Relaxed structures: Fd-3m La2Zr2O7(110) on P-4m2 CdZnTe2(100) [zincblende (110)]

1 cell of La2Zr2O7(110) on 3 of CdZnTe2(100), with [1-10] along [011]; the film is strained by +2.5% and +0.6% in the plane and −0.9% along its normal. The learned potential PET-MAD placed the film on the substrate, for up to three pairs of terminations. DFT then relaxed up to 6 Å on each side of the interface, with the rest of the substrate held and the rest of the film rigid, and the same atoms of each slab alone.

The strained slab of Fd-3m La2Zr2O7(110) alone (20 La, 70 O and 20 Zr atoms), relaxed in r2SCAN+rVV10:
110
Lattice="4.4305 6.3806 0 -8.861 6.3806 0 0 0 33.6" pbc="T T F"
O -6.494 9.019 7.206
O -4.594 11.863 7.207
La -6.48 6.604 7.428
Zr -4.607 9.867 7.508
O -4.249 7.646 7.741
O -2.509 10.117 7.727
O -5.147 5.432 9.137
O -1.287 2.622 9.246
La 1.034 3.333 9.232
La 3.289 6.543 9.177
O -7.654 7.256 9.22
O 1.183 5.634 9.306
Zr -1.35 9.782 9.342
O -5.193 10.235 9.329
Zr -3.448 6.722 9.371
O -1.683 7.742 9.365
O -2.453 5.405 10.644
O 0.189 9.24 10.648
O -4.338 7.628 10.882
O -2.481 10.309 10.867
Zr -2.197 3.288 10.991
La -0.043 6.556 10.974
La -6.77 6.589 11.208
Zr -4.548 9.787 11.232
O -0.24 3.865 11.478
O 2.344 7.619 11.493
O -6.497 9.187 11.469
O -4.652 11.838 11.476
O 0.663 1.249 13.021
Zr 1.063 3.345 13.023
O -2.984 3.854 13.023
O 1.46 5.442 13.027
O -5.574 5.72 13.023
La -3.368 6.533 13.023
Zr 3.278 6.534 13.022
O -1.16 7.351 13.023
O -3.753 9.213 13.022
La -1.152 9.724 13.022
O -0.237 3.862 14.591
O 2.357 7.619 14.586
O -6.497 9.206 14.589
O -4.66 11.831 14.588
Zr -2.257 3.344 14.912
La -6.692 6.535 14.91
La -0.045 6.535 14.911
Zr -4.476 9.725 14.911
O -2.444 5.452 15.236
O -4.289 7.617 15.235
O 0.151 9.213 15.236
O -2.452 10.241 15.234
O -1.538 2.832 16.799
La 1.063 3.344 16.799
O -5.185 5.442 16.804
O 1.071 5.72 16.8
Zr -3.368 6.534 16.799
La 3.278 6.533 16.8
O -7.806 7.351 16.8
O -1.552 7.63 16.798
Zr -1.152 9.725 16.8
O -5.199 10.235 16.801
O -2.445 5.451 18.365
O -4.288 7.619 18.363
O 0.149 9.206 18.366
O -2.452 10.242 18.368
Zr -2.26 3.345 18.689
La -6.691 6.535 18.688
La -0.046 6.535 18.687
Zr -4.473 9.724 18.689
O -0.237 3.861 19.012
O 2.357 7.617 19.012
O -6.495 9.213 19.013
O -4.66 11.832 19.013
O 0.663 1.249 20.575
Zr 1.063 3.345 20.577
O -2.984 3.854 20.578
O 1.46 5.442 20.581
O -5.574 5.72 20.578
La -3.368 6.533 20.577
Zr 3.278 6.534 20.576
O -1.16 7.351 20.577
O -3.753 9.213 20.577
La -1.152 9.724 20.577
O -0.24 3.846 22.113
O 2.356 7.633 22.088
O -6.494 9.173 22.123
O -4.642 11.84 22.119
La -6.787 6.598 22.372
Zr -4.55 9.789 22.365
Zr -2.192 3.281 22.61
La -0.045 6.565 22.638
O -4.327 7.629 22.711
O -2.481 10.305 22.731
O -2.449 5.413 22.946
O 0.189 9.242 22.952
Zr -3.449 6.72 24.223
O -1.682 7.744 24.249
O 1.2 5.623 24.259
Zr -1.356 9.782 24.259
O -5.189 10.237 24.267
O -1.276 2.621 24.358
La 1.034 3.325 24.373
La 3.301 6.525 24.443
O -7.621 7.231 24.385
O -5.116 5.414 24.477
O -4.256 7.659 25.846
O -2.519 10.126 25.872
Zr -4.607 9.856 26.088
La -6.45 6.599 26.175
O -6.504 9.015 26.401
O -4.631 11.861 26.407

The interface (15 Cd, 20 La, 70 O, 30 Te, 15 Zn and 20 Zr atoms), relaxed in r2SCAN+rVV10:
170
Lattice="4.4305 6.3806 0 -8.861 6.3806 0 0 0 56" pbc="T T F"
Te -0.002 1.645 7.367
Te -4.432 8.025 7.367
Te -0.002 8.025 7.367
Zn -2.219 2.778 8.156
Zn -6.649 9.159 8.156
Zn -2.218 9.159 8.156
Cd 0.002 0.088 9.711
Cd -4.429 6.468 9.711
Cd 0.001 6.468 9.711
Te -2.216 4.718 9.88
Te 2.215 4.718 9.88
Te -2.216 11.098 9.88
Te 0 1.727 12.035
Zn -2.215 3.19 12.035
Zn 2.215 3.19 12.035
Te -4.431 8.108 12.035
Te 0 8.108 12.035
Zn -2.215 9.571 12.035
Cd 0 0 14.251
Te -2.215 4.653 14.251
Te 2.215 4.653 14.251
Cd -4.43 6.381 14.251
Cd 0 6.381 14.251
Te -2.215 11.034 14.251
Te 0 1.727 16.466
Zn -2.215 3.19 16.466
Zn 2.215 3.19 16.466
Te -4.431 8.108 16.466
Te 0 8.108 16.466
Zn -2.215 9.571 16.466
Cd 0 0 18.681
Te -2.215 4.653 18.681
Te 2.215 4.653 18.681
Cd -4.43 6.381 18.681
Cd 0 6.381 18.681
Te -2.215 11.034 18.681
Te 0 1.727 20.896
Zn -2.215 3.19 20.896
Zn 2.215 3.19 20.896
Te -4.431 8.108 20.896
Te 0 8.108 20.896
Zn -2.215 9.571 20.896
Te -2.234 4.705 23
Te 2.185 4.681 23.13
Cd -4.474 6.39 23.105
Te -2.198 10.995 23.118
Cd -4.407 12.734 23.087
Cd -0.013 6.441 23.178
Zn -2.302 3.151 25.086
Te -4.441 8.198 25.238
Te -0.029 1.784 25.261
Zn 2.211 3.28 25.4
Zn -2.172 9.578 25.379
Te -0.003 8.005 25.534
Cd -4.631 12.397 26.937
Te -2.312 4.611 27.215
Cd -4.621 6.337 27.218
Te -2.326 11.028 27.528
Cd 0.116 5.983 27.654
Te 2.283 4.316 27.828
O -4.359 6.496 29.383
La 0.1 9.419 29.648
O -2.112 8.646 29.655
Zr -2.413 6.646 29.819
O -0.127 6.834 29.766
O -2.245 4.619 30.368
O -2.754 2.027 31.238
La -3.33 9.769 31.439
O -5.347 4.075 31.453
O 0.539 4.438 31.538
O -7.932 5.825 31.525
La -5.59 6.546 31.483
Zr 0.953 6.438 31.57
O -3.008 7.053 31.642
O -5.418 8.842 31.62
Zr -1.256 3.457 31.672
O 2.409 5.96 32.913
O -0.227 2.198 33.009
O -0.249 7.026 33.014
O -2.123 4.341 33.216
Zr 0.042 0.081 33.282
La 2.185 3.301 33.273
La -4.567 3.427 33.497
Zr -2.309 6.551 33.492
O -4.262 5.954 33.761
O -6.867 7.031 33.752
O -2.384 8.601 33.779
O -4.252 10.793 33.773
O -0.755 0.63 35.301
O -3.345 2.496 35.3
La -1.139 3.309 35.3
O 1.069 4.127 35.3
O -5.968 4.406 35.298
O -1.524 5.989 35.299
Zr -5.569 6.502 35.3
La 1.077 6.501 35.3
O -5.172 8.598 35.304
Zr -3.354 9.691 35.299
O -4.267 5.982 36.866
O -6.869 7.019 36.868
O -2.431 8.608 36.865
O -4.275 10.776 36.863
Zr -0.028 0.12 37.189
La -4.463 3.311 37.187
La 2.184 3.311 37.188
Zr -2.247 6.501 37.189
O -0.215 2.228 37.513
O -2.06 4.393 37.513
O 2.38 5.989 37.513
O -0.223 7.017 37.511
O -2.956 2.218 39.081
Zr -1.139 3.31 39.076
O -5.577 4.127 39.077
O 0.677 4.406 39.075
O -8.17 5.989 39.077
La -5.569 6.501 39.077
Zr 1.077 6.502 39.077
O -2.97 7.011 39.078
O -5.561 8.877 39.078
La -3.354 9.69 39.077
O -0.216 2.227 40.643
O -2.059 4.395 40.64
O 2.378 5.982 40.643
O -0.223 7.019 40.646
Zr -0.031 0.121 40.966
La -4.462 3.311 40.966
La 2.183 3.311 40.964
Zr -2.244 6.5 40.966
O -4.266 5.989 41.29
O -6.869 7.017 41.289
O -2.431 8.608 41.29
O -4.275 10.774 41.29
O -0.755 0.63 42.855
O -3.345 2.496 42.855
La -1.139 3.309 42.855
O 1.069 4.127 42.854
O -5.968 4.406 42.852
O -1.524 5.989 42.854
Zr -5.569 6.502 42.854
La 1.077 6.501 42.854
O -5.172 8.598 42.858
Zr -3.354 9.691 42.853
O -4.265 5.949 44.401
O -6.872 7.003 44.391
O -2.413 8.616 44.396
O -4.276 10.79 44.365
La -4.558 3.374 44.649
Zr -2.321 6.565 44.642
Zr 0.037 0.057 44.887
La 2.184 3.341 44.915
O -2.098 4.405 44.988
O -0.252 7.081 45.008
O -0.22 2.189 45.223
O 2.418 6.018 45.229
Zr -1.22 3.496 46.5
O 0.547 4.521 46.526
Zr 0.873 6.558 46.537
O -2.961 7.013 46.544
O -5.432 8.78 46.536
O -7.908 5.777 46.635
O -5.392 4.007 46.662
La -5.598 6.482 46.651
La -3.331 9.682 46.72
O -2.887 2.19 46.755
O -2.027 4.435 48.123
O -0.29 6.902 48.149
Zr -2.378 6.632 48.365
La -4.221 3.375 48.452
O -4.275 5.791 48.678
O -2.402 8.637 48.684
